Relaxed structures from a DFT study of the reaction Cl* + H* → HCl(g) (recombinative desorption; both atoms leave one Si atom) with both atoms from the first of two neighbouring top atoms that aren't dimerised (SiH-Cl and SiH-H) on otherwise H-covered Si(001)-2×1, strained by −1.5% in its plane

They can include metastable forms and reference structures, such as a clean host or a free molecule. Learned potentials proposed many of the starting structures, and made any amorphous part.

A slab (H48Si112), relaxed in r2SCAN+rVV10 with the first 64 atoms held:
160
Lattice="15.1441 0 0 0 15.1441 0 0 0 25" pbc="T T F"
H 1.893 0.771 6
H 5.679 0.771 6
H 9.465 0.771 6
H 13.251 0.771 6
H 1.893 3.015 6
H 5.679 3.015 6
H 9.465 3.015 6
H 13.251 3.015 6
H 1.893 4.557 6
H 5.679 4.557 6
H 9.465 4.557 6
H 13.251 4.557 6
H 1.893 6.801 6
H 5.679 6.801 6
H 9.465 6.801 6
H 13.251 6.801 6
H 1.893 8.343 6
H 5.679 8.343 6
H 9.465 8.343 6
H 13.251 8.343 6
H 1.893 10.587 6
H 5.679 10.587 6
H 9.465 10.587 6
H 13.251 10.587 6
H 1.893 12.129 6
H 5.679 12.129 6
H 9.465 12.129 6
H 13.251 12.129 6
H 1.893 14.373 6
H 5.679 14.373 6
H 9.465 14.373 6
H 13.251 14.373 6
Si 1.893 1.893 6.98
Si 5.679 1.893 6.98
Si 9.465 1.893 6.98
Si 13.251 1.893 6.98
Si 1.893 5.679 6.98
Si 5.679 5.679 6.98
Si 9.465 5.679 6.98
Si 13.251 5.679 6.98
Si 1.893 9.465 6.98
Si 5.679 9.465 6.98
Si 9.465 9.465 6.98
Si 13.251 9.465 6.98
Si 1.893 13.251 6.98
Si 5.679 13.251 6.98
Si 9.465 13.251 6.98
Si 13.251 13.251 6.98
Si 0 1.893 8.354
Si 3.786 1.893 8.354
Si 7.572 1.893 8.354
Si 11.358 1.893 8.354
Si 0 5.679 8.354
Si 3.786 5.679 8.354
Si 7.572 5.679 8.354
Si 11.358 5.679 8.354
Si 0 9.465 8.354
Si 3.786 9.465 8.354
Si 7.572 9.465 8.354
Si 11.358 9.465 8.354
Si 0 13.251 8.354
Si 3.786 13.251 8.354
Si 7.572 13.251 8.354
Si 11.358 13.251 8.354
Si 3.818 0 9.725
Si 7.538 0 9.725
Si 11.389 0 9.726
Si 15.11 0 9.727
Si 3.82 3.786 9.726
Si 7.542 3.787 9.728
Si 11.384 3.787 9.729
Si 15.115 3.785 9.724
Si 3.82 7.572 9.725
Si 7.535 7.572 9.724
Si 11.394 7.572 9.72
Si 15.115 7.572 9.725
Si 3.82 11.358 9.726
Si 7.542 11.357 9.728
Si 11.384 11.357 9.729
Si 15.115 11.359 9.724
Si 1.892 0 11.02
Si 9.463 0 11.02
Si 1.895 3.785 11.019
Si 9.462 3.797 11.034
Si 1.895 7.572 11.02
Si 9.469 7.572 11.007
Si 9.462 11.347 11.034
Si 1.895 11.359 11.019
Si 5.677 0 11.177
Si 13.248 0 11.18
Si 5.68 3.786 11.178
Si 13.252 3.777 11.169
Si 5.678 7.572 11.18
Si 13.251 7.572 11.174
Si 5.68 11.358 11.178
Si 13.252 11.367 11.169
Si 1.892 1.893 12.355
Si 9.459 1.894 12.355
Si 1.896 5.678 12.353
Si 9.444 5.704 12.364
Si 9.444 9.44 12.364
Si 1.896 9.466 12.353
Si 1.892 13.251 12.355
Si 9.46 13.25 12.355
Si 5.679 1.893 12.589
Si 13.248 1.893 12.594
Si 5.691 5.678 12.59
Si 13.262 5.672 12.575
Si 5.691 9.466 12.59
Si 13.262 9.473 12.575
Si 5.679 13.252 12.589
Si 13.248 13.251 12.594
Si 11.261 5.638 13.83
Si 3.693 5.678 13.849
Si 3.693 9.466 13.849
Si 11.261 9.507 13.829
Si 0.099 1.893 13.854
Si 3.687 1.893 13.852
Si 7.668 1.899 13.856
Si 11.252 1.891 13.855
Si 0.102 5.676 13.852
Si 7.67 5.75 13.881
Si 7.67 9.394 13.881
Si 0.102 9.468 13.852
Si 7.668 13.245 13.855
Si 0.099 13.251 13.854
Si 3.687 13.251 13.852
Si 11.252 13.253 13.855
Si 0.692 0 15.096
Si 3.094 0 15.094
Si 8.256 0 15.095
Si 10.658 0 15.099
Si 0.695 3.785 15.096
Si 3.097 3.788 15.094
Si 8.238 3.811 15.082
Si 10.641 3.775 15.103
Si 0.694 7.572 15.091
Si 3.098 7.572 15.091
Si 10.96 7.573 15.08
Si 8.238 11.333 15.082
Si 0.695 11.359 15.096
Si 3.097 11.357 15.094
Si 10.641 11.37 15.103
Si 7.728 7.572 15.406
H 9.432 7.574 15.653
H 11.615 7.573 16.421
H 0.135 -0.001 16.48
H 3.65 0 16.479
H 7.702 0 16.481
H 11.219 0.001 16.482
H 0.137 3.788 16.48
H 3.654 3.788 16.479
H 7.698 3.794 16.474
H 11.212 3.795 16.482
H 0.134 7.571 16.475
H 3.651 7.572 16.477
H 7.698 11.349 16.474
H 11.212 11.35 16.482
H 0.137 11.355 16.48
H 3.654 11.357 16.479
